Relaxed structures from a DFT study of the hcp Ru(0001) / Mo-terminated A15 Mo3Al(001) junction

They can include metastable forms and reference structures, such as a clean host or a free molecule. Learned potentials proposed many of the starting structures, and made any amorphous part.

The stack (16 Al, 48 Mo and 70 Ru atoms), relaxed in r2SCAN under constraints:
134
Lattice="9.8213 0 0 0.1875 9.8177 0 0 0 32" pbc="T T F"
Ru 8.304 0.439 6.5
Ru 1.115 1.093 6.5
Ru 3.746 1.748 6.5
Ru 6.378 2.402 6.5
Ru 9.009 3.057 6.5
Ru 1.819 3.711 6.5
Ru 4.451 4.366 6.5
Ru 7.082 5.02 6.5
Ru 9.714 5.675 6.5
Ru 2.524 6.329 6.5
Ru 5.156 6.984 6.5
Ru 7.787 7.638 6.5
Ru 0.597 8.293 6.5
Ru 3.229 8.947 6.5
Ru 5.86 9.602 6.5
Ru 2.629 0.652 8.622
Ru 5.261 1.307 8.622
Ru 7.892 1.961 8.622
Ru 0.702 2.616 8.622
Ru 3.334 3.27 8.622
Ru 5.965 3.925 8.622
Ru 8.597 4.579 8.622
Ru 1.407 5.234 8.622
Ru 4.039 5.888 8.622
Ru 6.67 6.543 8.622
Ru 9.302 7.197 8.622
Ru 2.112 7.852 8.622
Ru 4.743 8.506 8.622
Ru 7.375 9.161 8.622
Ru 10.006 9.815 8.622
Ru 8.308 0.449 10.749
Ru 1.11 1.102 10.742
Ru 3.748 1.741 10.748
Ru 6.388 2.405 10.727
Ru 9.029 3.064 10.734
Ru 1.825 3.709 10.733
Ru 4.443 4.367 10.744
Ru 7.084 5.019 10.739
Ru 9.721 5.687 10.743
Ru 5.14 6.977 10.744
Ru 7.807 7.63 10.726
Ru 0.583 8.295 10.729
Ru 3.232 8.935 10.75
Ru 5.846 9.605 10.731
Ru 2.526 6.319 10.762
Ru 5.305 1.305 12.834
Ru 7.904 1.991 12.848
Ru 3.282 3.282 12.839
Ru 6.664 6.541 12.839
Ru 7.361 9.156 12.833
Ru 0.011 0.04 12.873
Ru 2.586 0.631 12.867
Ru 0.769 2.608 12.871
Ru 5.993 3.909 12.871
Ru 8.601 4.637 12.894
Ru 1.418 5.195 12.861
Ru 4.034 5.874 12.929
Ru 9.296 7.215 12.893
Ru 2.073 7.833 12.858
Ru 4.743 8.467 12.895
Ru 3.775 1.692 14.849
Mo 8.237 0.534 14.909
Ru 9.136 3.107 14.907
Ru 4.413 4.244 14.947
Ru 3.231 8.812 14.947
Ru 6.41 2.367 15.036
Mo 7.008 5.046 14.981
Ru 9.806 5.734 15.046
Ru 7.805 7.664 14.976
Ru 0.511 8.389 14.953
Ru 5.769 9.642 14.963
Mo 2.46 6.326 15.074
Ru 5.2 6.968 15.059
Mo 1.277 1.092 15.481
Al 1.443 3.711 16.647
Al 6.528 8.515 17.086
Al 1.655 8.559 17.131
Mo 3.864 0.041 17.218
Mo 8.795 2.3 17.231
Mo 3.881 2.502 17.213
Al 6.343 3.634 17.186
Mo 8.79 4.771 17.245
Mo 3.963 4.976 17.243
Mo 8.999 7.225 17.237
Mo 4.007 7.408 17.296
Mo 9.041 9.66 17.276
Mo 6.335 1.163 18.196
Mo 1.54 6.053 18.19
Mo 6.439 6.078 18.23
Mo 1.412 1.253 18.251
Mo 0.257 3.627 19.523
Mo 2.678 3.651 19.546
Al 3.885 1.199 19.628
Mo 7.606 3.636 19.613
Mo 5.146 3.651 19.602
Al 8.889 6.079 19.645
Mo 0.356 8.539 19.599
Mo 7.704 8.536 19.582
Mo 2.798 8.568 19.614
Mo 5.265 8.564 19.59
Al 8.787 1.181 19.652
Al 3.972 6.106 19.662
Mo 1.434 1.191 20.823
Mo 6.334 1.189 20.794
Mo 1.515 6.1 20.801
Mo 6.435 6.095 20.803
Mo 3.907 2.416 22.063
Mo 8.818 2.416 22.063
Al 1.472 3.644 22.063
Al 6.383 3.644 22.063
Mo 3.948 4.872 22.063
Mo 8.858 4.872 22.063
Mo 4.001 7.325 22.063
Mo 8.912 7.325 22.063
Al 1.566 8.553 22.063
Al 6.477 8.553 22.063
Mo 4.041 9.781 22.063
Mo 8.952 9.781 22.063
Mo 1.425 1.189 23.305
Mo 6.336 1.189 23.305
Mo 1.519 6.098 23.305
Mo 6.43 6.098 23.305
Al 3.881 1.189 24.547
Al 8.791 1.189 24.547
Mo 0.245 3.641 24.547
Mo 2.699 3.647 24.547
Mo 5.156 3.641 24.547
Mo 7.61 3.647 24.547
Al 3.974 6.098 24.547
Al 8.885 6.098 24.547
Mo 0.339 8.549 24.547
Mo 5.25 8.549 24.547
Mo 2.793 8.556 24.547
Mo 7.703 8.556 24.547

One of the parted halves (75 Ru atoms), relaxed in r2SCAN with the first 30 atoms held:
75
Lattice="9.8213 0 0 0.1875 9.8177 0 0 0 32" pbc="T T F"
Ru 8.304 0.439 6.5
Ru 1.115 1.093 6.5
Ru 3.746 1.748 6.5
Ru 6.378 2.402 6.5
Ru 9.009 3.057 6.5
Ru 1.819 3.711 6.5
Ru 4.451 4.366 6.5
Ru 7.082 5.02 6.5
Ru 9.714 5.675 6.5
Ru 2.524 6.329 6.5
Ru 5.156 6.984 6.5
Ru 7.787 7.638 6.5
Ru 0.597 8.293 6.5
Ru 3.229 8.947 6.5
Ru 5.86 9.602 6.5
Ru 2.629 0.652 8.622
Ru 5.261 1.307 8.622
Ru 7.892 1.961 8.622
Ru 0.702 2.616 8.622
Ru 3.334 3.27 8.622
Ru 5.965 3.925 8.622
Ru 8.597 4.579 8.622
Ru 1.407 5.234 8.622
Ru 4.039 5.888 8.622
Ru 6.67 6.543 8.622
Ru 9.302 7.197 8.622
Ru 2.112 7.852 8.622
Ru 4.743 8.506 8.622
Ru 7.375 9.161 8.622
Ru 10.006 9.815 8.622
Ru 8.306 0.436 10.747
Ru 1.116 1.091 10.747
Ru 3.748 1.746 10.747
Ru 6.379 2.4 10.747
Ru 9.011 3.055 10.747
Ru 1.821 3.709 10.747
Ru 4.453 4.364 10.747
Ru 7.084 5.018 10.747
Ru 9.716 5.673 10.747
Ru 2.526 6.327 10.747
Ru 5.157 6.982 10.747
Ru 7.789 7.636 10.747
Ru 0.599 8.291 10.747
Ru 3.231 8.945 10.747
Ru 5.862 9.6 10.747
Ru 2.63 0.652 12.888
Ru 5.261 1.307 12.887
Ru 7.893 1.961 12.888
Ru 0.703 2.615 12.887
Ru 3.334 3.27 12.887
Ru 5.966 3.924 12.888
Ru 8.597 4.579 12.887
Ru 1.408 5.234 12.888
Ru 4.039 5.888 12.886
Ru 6.671 6.543 12.888
Ru 9.302 7.197 12.886
Ru 2.112 7.852 12.888
Ru 4.744 8.506 12.887
Ru 7.375 9.16 12.888
Ru 10.007 9.815 12.887
Ru 8.308 0.441 14.927
Ru 1.118 1.093 14.927
Ru 3.751 1.749 14.927
Ru 6.381 2.402 14.927
Ru 9.014 3.058 14.927
Ru 1.823 3.711 14.927
Ru 4.455 4.367 14.928
Ru 7.087 5.02 14.927
Ru 9.718 5.676 14.928
Ru 2.528 6.329 14.927
Ru 5.16 6.984 14.927
Ru 7.791 7.639 14.927
Ru 0.602 8.292 14.927
Ru 3.232 8.949 14.927
Ru 5.865 9.602 14.927

One of the parted halves (16 Al and 48 Mo atoms), relaxed in r2SCAN with the first 28 atoms held:
64
Lattice="9.8213 0 0 0.1875 9.8177 0 0 0 32" pbc="T T F"
Mo 1.277 0.607 22.125
Mo 6.187 0.607 22.125
Mo 1.33 3.059 22.125
Mo 6.241 3.059 22.125
Al 3.806 4.288 22.125
Al 8.716 4.288 22.125
Mo 1.371 5.516 22.125
Mo 6.281 5.516 22.125
Mo 1.424 7.968 22.125
Mo 6.335 7.968 22.125
Al 3.9 9.196 22.125
Al 8.81 9.196 22.125
Mo 3.759 1.833 23.367
Mo 8.67 1.833 23.367
Mo 3.853 6.742 23.367
Mo 8.763 6.742 23.367
Al 1.304 1.833 24.609
Al 6.214 1.833 24.609
Mo 0.122 4.291 24.609
Mo 2.579 4.284 24.609
Mo 5.033 4.291 24.609
Mo 7.49 4.284 24.609
Al 1.397 6.742 24.609
Al 6.308 6.742 24.609
Mo 0.216 9.2 24.609
Mo 2.673 9.193 24.609
Mo 5.126 9.2 24.609
Mo 7.583 9.193 24.609
Mo 3.738 1.835 16.09
Mo 8.69 1.834 16.09
Mo 3.872 6.742 16.09
Mo 8.742 6.745 16.091
Al 3.806 4.289 17.048
Al 8.716 4.289 17.047
Al 3.899 9.197 17.046
Al 8.81 9.198 17.047
Mo 1.266 0.612 17.23
Mo 6.176 0.612 17.232
Mo 1.34 3.057 17.23
Mo 6.252 3.056 17.232
Mo 1.36 5.521 17.232
Mo 6.27 5.521 17.23
Mo 1.434 7.965 17.232
Mo 6.346 7.965 17.231
Mo 3.759 1.834 18.406
Mo 8.67 1.833 18.407
Mo 3.852 6.743 18.406
Mo 8.763 6.743 18.406
Mo 0.116 4.29 19.626
Mo 2.585 4.286 19.626
Mo 5.027 4.29 19.626
Mo 7.495 4.286 19.626
Mo 0.21 9.199 19.626
Mo 2.678 9.195 19.626
Mo 5.121 9.199 19.626
Mo 7.589 9.194 19.626
Al 1.304 1.834 19.669
Al 6.214 1.834 19.67
Al 1.397 6.742 19.669
Al 6.308 6.742 19.669
Mo 3.759 1.833 20.933
Mo 8.669 1.833 20.933
Mo 3.852 6.742 20.933
Mo 8.764 6.742 20.933
